Relaxed structures: I4/m Hf5Te4(110) on P-6m2 MoP(10-10)

4 cells of Hf5Te4(110) on 11 of MoP(10-10), with [001] along [2-423]; the film is strained by +4.4% and −4.9% in the plane and +0.7% along its normal. The learned potential PET-MAD placed the film on the substrate, for up to three pairs of terminations. DFT then relaxed up to 6 Å on each side of the interface, with the rest of the substrate held and the rest of the film rigid, and the same atoms of each slab alone.

The interface (40 Hf, 55 Mo, 55 P and 32 Te atoms), relaxed in r2SCAN+rVV10:
182
Lattice="3.18 6.4584 0 -12.7198 9.6876 0 0 0 40.32" pbc="T T F"
Mo -3.181 3.227 6.616
Mo -0.001 3.227 6.616
Mo -6.361 6.456 6.616
Mo -3.181 6.456 6.616
Mo -0.001 6.456 6.616
Mo 3.179 6.456 6.616
Mo -9.541 9.686 6.616
Mo -6.361 9.686 6.616
Mo -3.181 9.686 6.616
Mo -9.541 12.915 6.616
Mo -6.361 12.915 6.616
P -1.591 1.611 7.319
P -4.771 4.84 7.319
P -1.591 4.84 7.319
P 1.589 4.84 7.319
P -7.951 8.069 7.319
P -4.771 8.069 7.319
P -1.591 8.069 7.319
P -11.131 11.299 7.319
P -7.951 11.299 7.319
P -4.771 11.299 7.319
P -7.951 14.528 7.319
Mo -0.001 1.614 9.223
Mo -3.181 4.843 9.223
Mo -0.001 4.843 9.223
Mo -9.541 8.072 9.223
Mo -6.361 8.072 9.223
Mo -3.181 8.072 9.223
Mo -0.001 8.072 9.223
Mo -9.541 11.301 9.223
Mo -6.361 11.301 9.223
Mo -3.181 11.301 9.223
Mo -9.541 14.53 9.223
P -1.593 3.23 10.149
P 1.587 3.23 10.149
P -7.953 6.459 10.149
P -4.773 6.459 10.149
P -1.593 6.459 10.149
P 1.587 6.459 10.149
P -11.133 9.688 10.149
P -7.953 9.688 10.149
P -4.773 9.688 10.149
P -1.593 9.688 10.149
P -7.953 12.917 10.149
Mo 0 0 12.015
Mo -3.18 3.229 12.015
Mo 0 3.229 12.015
Mo -6.36 6.458 12.015
Mo -3.18 6.458 12.015
Mo 0 6.458 12.015
Mo -9.54 9.688 12.015
Mo -6.36 9.688 12.015
Mo -3.18 9.688 12.015
Mo -9.54 12.917 12.015
Mo -6.36 12.917 12.015
P -1.59 1.615 12.947
P -4.77 4.844 12.947
P -1.59 4.844 12.947
P 1.59 4.844 12.947
P -7.95 8.073 12.947
P -4.77 8.073 12.947
P -1.59 8.073 12.947
P -11.13 11.302 12.947
P -7.95 11.302 12.947
P -4.77 11.302 12.947
P -7.95 14.531 12.947
Mo 0.001 1.615 14.81
Mo -3.178 4.847 14.805
Mo 0.002 4.847 14.809
Mo -6.357 4.852 14.809
Mo -9.545 8.074 14.809
Mo -6.358 8.066 14.796
Mo -3.179 8.077 14.803
Mo 0.001 8.081 14.808
Mo -9.545 11.306 14.812
Mo -6.364 11.315 14.799
Mo -9.543 14.532 14.81
P -1.586 3.229 15.745
P 1.587 3.234 15.744
P -7.95 6.459 15.74
P -4.762 6.469 15.732
P -1.591 6.459 15.732
P 1.597 6.464 15.739
P -11.141 9.688 15.738
P -7.958 9.685 15.7
P -4.766 9.695 15.695
P -1.588 9.698 15.732
P -7.961 12.919 15.743
Mo -9.555 9.669 17.539
Mo -6.359 9.69 17.5
Mo -3.187 9.731 17.543
Mo -3.199 3.237 17.552
Mo 0 3.241 17.58
Mo -6.353 6.439 17.57
Mo -3.199 6.473 17.557
Mo 0.017 6.466 17.551
Mo -12.707 9.696 17.579
Mo -9.543 12.894 17.574
Mo -6.351 12.949 17.567
P -1.537 4.891 18.544
P -1.638 8.099 18.464
P -7.906 11.223 18.523
P -1.59 1.626 18.65
P 1.55 4.831 18.641
P -4.798 4.868 18.644
P -7.846 8.046 18.591
P -11.117 11.297 18.592
P -4.834 11.319 18.645
P -7.971 14.524 18.598
P -4.819 8.168 18.659
Hf -6.372 9.678 20.448
Hf -0.059 4.892 20.692
Hf -8.002 6.503 20.671
Hf -1.68 1.688 21.215
Te -1.327 7.447 21.195
Te -9.26 9.127 21.211
Te -2.938 4.232 21.259
Te -7.593 12.305 21.259
Te 1.037 2.436 21.836
Te -5.42 7.248 21.83
Te -3.779 10.465 21.836
Te 2.602 5.626 21.863
Hf -2.941 6.252 23.24
Hf -1.358 9.41 23.242
Hf -9.243 11.081 23.264
Hf -7.636 14.317 23.282
Hf -7.66 8.346 23.642
Hf -1.286 3.552 23.682
Hf 0.271 6.675 23.691
Hf -6.053 11.558 23.661
Hf 0.238 0.816 24.102
Hf 1.857 4.015 24.115
Hf -6.154 5.639 24.105
Hf -4.562 8.854 24.098
Te -3.706 4.616 25.459
Te -2.121 7.847 25.497
Te -10.064 9.489 25.5
Te -8.453 12.701 25.5
Hf -2.528 2.084 26.141
Hf -0.938 5.314 26.141
Hf -8.888 6.928 26.141
Hf -7.298 10.157 26.141
Te 0.329 2.727 26.225
Te 1.919 5.956 26.225
Te -6.03 7.571 26.225
Te -4.44 10.8 26.225
Te -2.173 5.888 28.706
Te -0.583 9.117 28.706
Te -8.533 10.732 28.706
Te -6.943 13.961 28.706
Hf -0.91 3.299 28.791
Hf 0.68 6.528 28.791
Hf -7.27 8.143 28.791
Hf -5.68 11.372 28.791
Te 0.25 0.756 29.486
Te 1.84 3.985 29.486
Te -6.11 5.6 29.486
Te -4.52 8.829 29.486
Hf -3.679 4.6 30.83
Hf -2.089 7.829 30.83
Hf -10.038 9.444 30.83
Hf -8.448 12.673 30.83
Hf -2.119 1.884 31.185
Hf -0.528 5.113 31.185
Hf -8.478 6.728 31.185
Hf -6.888 9.957 31.185
Hf 1.017 2.395 31.751
Hf 2.607 5.624 31.751
Hf -5.343 7.239 31.751
Hf -3.753 10.468 31.751
Te -2.99 6.277 33.134
Te -1.4 9.506 33.134
Te -9.35 11.12 33.134
Te -7.76 14.35 33.134
Hf -1.791 3.717 33.397
Hf -0.201 6.946 33.397
Hf -8.151 8.56 33.397
Hf -6.561 11.79 33.397
Te -0.598 1.157 33.834
Te 0.992 4.387 33.834
Te -6.958 6.001 33.834
Te -5.368 9.23 33.834

The strained slab of I4/m Hf5Te4(110) alone (40 Hf and 32 Te atoms), relaxed in r2SCAN+rVV10:
72
Lattice="3.18 6.4584 0 -12.7198 9.6876 0 0 0 25.92" pbc="T T F"
Te -2.854 4.255 6.616
Te -1.262 7.483 6.615
Te -9.213 9.098 6.616
Te -7.624 12.328 6.616
Hf -1.637 1.694 6.969
Hf -0.049 4.92 6.97
Hf -7.999 6.535 6.97
Hf -6.407 9.766 6.97
Te 1.132 2.374 7.315
Te 2.72 5.604 7.314
Te -5.229 7.218 7.314
Te -3.638 10.448 7.315
Hf -2.903 6.25 8.708
Hf -1.313 9.478 8.708
Hf -9.263 11.093 8.708
Hf -7.673 14.323 8.708
Hf -1.303 3.526 9.221
Hf 0.287 6.755 9.22
Hf -7.663 8.369 9.22
Hf -6.073 11.599 9.221
Hf 0.264 0.811 9.599
Hf 1.854 4.041 9.599
Hf -6.096 5.655 9.599
Hf -4.506 8.884 9.599
Te -3.701 4.648 10.942
Te -2.111 7.877 10.943
Te -10.061 9.492 10.943
Te -8.471 12.721 10.942
Hf -2.542 2.115 11.643
Hf -0.952 5.344 11.643
Hf -8.902 6.959 11.643
Hf -7.312 10.188 11.643
Te 0.316 2.757 11.727
Te 1.906 5.987 11.727
Te -6.044 7.601 11.727
Te -4.454 10.831 11.727
Te -2.187 5.919 14.208
Te -0.597 9.148 14.208
Te -8.547 10.763 14.208
Te -6.957 13.992 14.208
Hf -0.924 3.33 14.293
Hf 0.666 6.559 14.293
Hf -7.284 8.174 14.293
Hf -5.694 11.403 14.293
Te 0.236 0.787 14.989
Te 1.826 4.016 14.989
Te -6.124 5.631 14.989
Te -4.534 8.86 14.989
Hf -3.692 4.631 16.332
Hf -2.103 7.86 16.332
Hf -10.052 9.475 16.332
Hf -8.462 12.704 16.332
Hf -2.132 1.915 16.687
Hf -0.542 5.144 16.687
Hf -8.492 6.759 16.687
Hf -6.902 9.988 16.687
Hf 1.003 2.426 17.253
Hf 2.593 5.655 17.253
Hf -5.357 7.269 17.253
Hf -3.767 10.499 17.253
Te -3.004 6.307 18.636
Te -1.414 9.537 18.636
Te -9.364 11.151 18.636
Te -7.774 14.38 18.636
Hf -1.805 3.747 18.899
Hf -0.215 6.977 18.899
Hf -8.165 8.591 18.899
Hf -6.575 11.82 18.899
Te -0.612 1.188 19.336
Te 0.978 4.417 19.336
Te -6.972 6.032 19.336
Te -5.382 9.261 19.336
